Relaxed structures: P-3m1 SnSe2(0001) on Amm2 BaTiO3(100)

6 cells of SnSe2(0001) on 5 of BaTiO3(100), with [11-20] along [011]; the film is strained by +4.7% and +0.7% in the plane and −2.3% along its normal. The learned potential PET-MAD placed the film on the substrate, for up to three pairs of terminations. DFT then relaxed up to 6 Å on each side of the interface, with the rest of the substrate held and the rest of the film rigid, and the same atoms of each slab alone.

The strained slab of P-3m1 SnSe2(0001) alone (48 Se and 24 Sn atoms), relaxed in r2SCAN+rVV10:
72
Lattice="4.0134 0 0 0.0528 20.0669 0 0 0 34.56" pbc="T T F"
Se 1.461 1.855 6.688
Se 3.473 5.198 6.687
Se 1.471 8.544 6.688
Se 3.488 11.885 6.688
Se 1.493 15.231 6.687
Se 3.507 18.575 6.686
Sn 3.465 0.728 8.22
Sn 1.464 4.072 8.221
Sn 3.476 7.416 8.221
Sn 1.477 10.763 8.222
Sn 3.498 14.106 8.22
Sn 1.499 17.45 8.221
Se 3.464 2.949 9.761
Se 1.463 6.293 9.76
Se 3.477 9.638 9.761
Se 1.485 12.983 9.761
Se 3.499 16.326 9.763
Se 1.505 19.671 9.761
Se 1.449 1.826 12.712
Se 3.465 5.171 12.712
Se 1.467 8.515 12.712
Se 3.482 11.86 12.712
Se 1.484 15.204 12.712
Se 3.5 18.549 12.712
Sn 3.45 0.706 14.257
Sn 1.452 4.051 14.257
Sn 3.467 7.395 14.257
Sn 1.469 10.74 14.257
Sn 3.485 14.084 14.257
Sn 1.487 17.429 14.257
Se 3.456 2.929 15.796
Se 1.458 6.273 15.796
Se 3.474 9.618 15.796
Se 1.476 12.962 15.796
Se 3.491 16.307 15.796
Se 1.493 19.651 15.796
Se 1.449 1.826 18.787
Se 3.465 5.171 18.787
Se 1.467 8.515 18.787
Se 3.482 11.86 18.787
Se 1.484 15.204 18.787
Se 3.5 18.549 18.787
Sn 3.45 0.706 20.331
Sn 1.452 4.051 20.331
Sn 3.467 7.395 20.331
Sn 1.469 10.74 20.331
Sn 3.485 14.084 20.331
Sn 1.487 17.429 20.331
Se 3.456 2.929 21.871
Se 1.458 6.273 21.871
Se 3.474 9.618 21.871
Se 1.476 12.962 21.871
Se 3.491 16.307 21.871
Se 1.493 19.651 21.871
Se 1.441 1.795 24.798
Se 3.456 5.139 24.798
Se 1.458 8.484 24.798
Se 3.474 11.828 24.798
Se 1.476 15.173 24.798
Se 3.492 18.517 24.798
Sn 3.447 0.677 26.339
Sn 1.449 4.021 26.339
Sn 3.465 7.366 26.339
Sn 1.467 10.71 26.339
Sn 3.482 14.055 26.339
Sn 1.485 17.399 26.339
Se 3.453 2.898 27.874
Se 1.455 6.242 27.874
Se 3.47 9.587 27.874
Se 1.472 12.931 27.874
Se 3.488 16.276 27.874
Se 1.49 19.62 27.874

The interface (25 Ba, 75 O, 48 Se, 24 Sn and 25 Ti atoms), relaxed in r2SCAN+rVV10:
197
Lattice="4.0134 0 0 0.0528 20.0669 0 0 0 56" pbc="T T F"
O 2.067 2.065 7.053
Ba 0.015 4.011 7.1
O 2.078 6.078 7.053
Ba 0.026 8.024 7.1
O 2.089 10.092 7.053
Ba 0.036 12.038 7.1
O 2.099 14.105 7.053
Ba 0.047 16.051 7.1
O 2.11 18.118 7.053
Ba 0.057 20.064 7.1
Ti 1.984 1.973 8.945
Ti 1.995 5.987 8.945
Ti 2.005 10 8.945
Ti 2.016 14.013 8.945
Ti 2.026 18.027 8.945
O 2.048 0.068 8.959
O 0.071 2.046 8.959
O 2.058 4.082 8.959
O 0.082 6.06 8.959
O 2.069 8.095 8.959
O 0.092 10.073 8.959
O 2.079 12.108 8.959
O 0.103 14.087 8.959
O 2.09 16.122 8.959
O 0.113 18.1 8.959
Ba 0.006 0.003 10.996
O 2.067 2.062 10.988
Ba 0.017 4.017 10.996
O 2.077 6.075 10.988
Ba 0.027 8.03 10.996
O 2.088 10.089 10.988
Ba 0.038 12.043 10.996
O 2.098 14.102 10.988
Ba 0.048 16.057 10.996
O 2.109 18.116 10.988
O 2.055 0.081 12.958
Ti 1.97 1.965 12.958
O 0.087 2.055 12.958
O 2.066 4.095 12.958
Ti 1.981 5.979 12.958
O 0.097 6.069 12.958
O 2.077 8.108 12.958
Ti 1.992 9.992 12.958
O 0.108 10.082 12.958
O 2.087 12.122 12.958
Ti 2.002 14.005 12.958
O 0.119 14.095 12.958
O 2.098 16.135 12.958
Ti 2.013 18.019 12.958
O 0.129 18.109 12.958
Ba 0.005 0.005 14.944
O 2.067 2.062 14.944
Ba 0.016 4.019 14.944
O 2.078 6.075 14.944
Ba 0.026 8.032 14.944
O 2.088 10.088 14.944
Ba 0.037 12.045 14.944
O 2.099 14.102 14.944
Ba 0.048 16.059 14.944
O 2.109 18.115 14.944
O 2.055 0.081 16.929
Ti 1.97 1.965 16.929
O 0.087 2.055 16.929
O 2.066 4.095 16.929
Ti 1.981 5.979 16.929
O 0.097 6.069 16.929
O 2.077 8.108 16.929
Ti 1.992 9.992 16.929
O 0.108 10.082 16.929
O 2.087 12.122 16.929
Ti 2.002 14.005 16.929
O 0.119 14.095 16.929
O 2.098 16.135 16.929
Ti 2.013 18.019 16.929
O 0.129 18.109 16.929
Ba 0.005 0.005 18.915
O 2.067 2.062 18.915
Ba 0.016 4.019 18.915
O 2.078 6.075 18.915
Ba 0.026 8.032 18.915
O 2.088 10.088 18.915
Ba 0.037 12.045 18.915
O 2.099 14.102 18.915
Ba 0.048 16.059 18.915
O 2.109 18.115 18.915
O 2.062 0.093 20.891
Ti 1.953 1.944 20.884
O 0.098 2.06 20.889
O 2.073 4.116 20.892
Ti 1.967 5.962 20.879
O 0.115 6.079 20.897
O 2.087 8.128 20.901
Ti 1.973 9.981 20.88
O 0.125 10.088 20.901
O 2.095 12.134 20.902
Ti 1.981 13.992 20.886
O 0.133 14.097 20.898
O 2.108 16.145 20.897
Ti 1.998 18.002 20.885
O 0.149 18.111 20.894
O 2.062 2.071 22.871
Ba 0.014 4.013 22.948
O 2.099 6.074 22.893
O 2.094 10.098 22.9
O 2.095 14.118 22.891
O 2.137 18.131 22.881
Ba 0.006 0.01 22.953
Ba 0.038 8.027 22.963
Ba 4.045 12.053 22.977
Ba 0.053 16.069 22.961
Ti 1.923 1.951 24.768
O 0.105 2.083 24.814
Ti 1.98 5.941 24.769
Ti 1.98 9.962 24.767
Ti 1.965 14.001 24.773
Ti 2.02 18.014 24.775
O 0.22 18.147 24.845
O 2.083 0.146 24.864
O 2.095 4.129 24.863
O 0.183 6.101 24.872
O 2.133 8.158 24.857
O 0.167 10.114 24.889
O 2.101 12.197 24.871
O 0.148 14.135 24.859
O 2.153 16.208 24.867
Se 3.054 18.557 27.582
Se 1.239 1.962 27.676
Se 1.215 15.152 27.699
Se 3.101 5.36 27.79
Se 1.131 8.649 27.903
Se 3.194 11.888 27.853
Sn 1.228 19.718 29.141
Sn 3.13 3.067 29.236
Sn 3.125 16.353 29.187
Sn 1.142 6.405 29.38
Sn 1.189 13.027 29.363
Sn 3.162 9.733 29.453
Se 3.209 0.748 30.665
Se 1.103 17.501 30.694
Se 1.099 4.092 30.816
Se 3.193 14.214 30.85
Se 3.157 7.461 30.951
Se 1.171 10.852 30.987
Se 1.139 1.91 33.803
Se 3.154 5.255 33.803
Se 1.156 8.599 33.803
Se 3.172 11.944 33.803
Se 1.174 15.288 33.803
Se 3.189 18.633 33.803
Sn 3.152 3.03 35.347
Sn 1.154 6.375 35.347
Sn 3.169 9.719 35.347
Sn 1.171 13.064 35.347
Sn 3.187 16.408 35.347
Sn 1.189 19.753 35.347
Se 3.145 0.808 36.886
Se 1.147 4.152 36.886
Se 3.163 7.497 36.886
Se 1.165 10.841 36.886
Se 3.18 14.186 36.886
Se 1.183 17.53 36.886
Se 1.139 1.91 39.877
Se 3.154 5.255 39.877
Se 1.156 8.599 39.877
Se 3.172 11.944 39.877
Se 1.174 15.288 39.877
Se 3.189 18.633 39.877
Sn 3.152 3.03 41.421
Sn 1.154 6.375 41.421
Sn 3.169 9.719 41.421
Sn 1.171 13.064 41.421
Sn 3.187 16.408 41.421
Sn 1.189 19.753 41.421
Se 3.145 0.808 42.961
Se 1.147 4.152 42.961
Se 3.163 7.497 42.961
Se 1.165 10.841 42.961
Se 3.18 14.186 42.961
Se 1.183 17.53 42.961
Se 1.147 1.942 45.888
Se 3.162 5.286 45.888
Se 1.165 8.63 45.888
Se 3.18 11.975 45.888
Se 1.182 15.319 45.888
Se 3.198 18.664 45.888
Sn 3.154 3.06 47.43
Sn 1.156 6.404 47.43
Sn 3.171 9.749 47.43
Sn 1.174 13.093 47.43
Sn 3.189 16.438 47.43
Sn 1.191 19.782 47.43
Se 3.148 0.839 48.965
Se 1.151 4.183 48.965
Se 3.166 7.528 48.965
Se 1.168 10.872 48.965
Se 3.184 14.217 48.965
Se 1.186 17.561 48.965
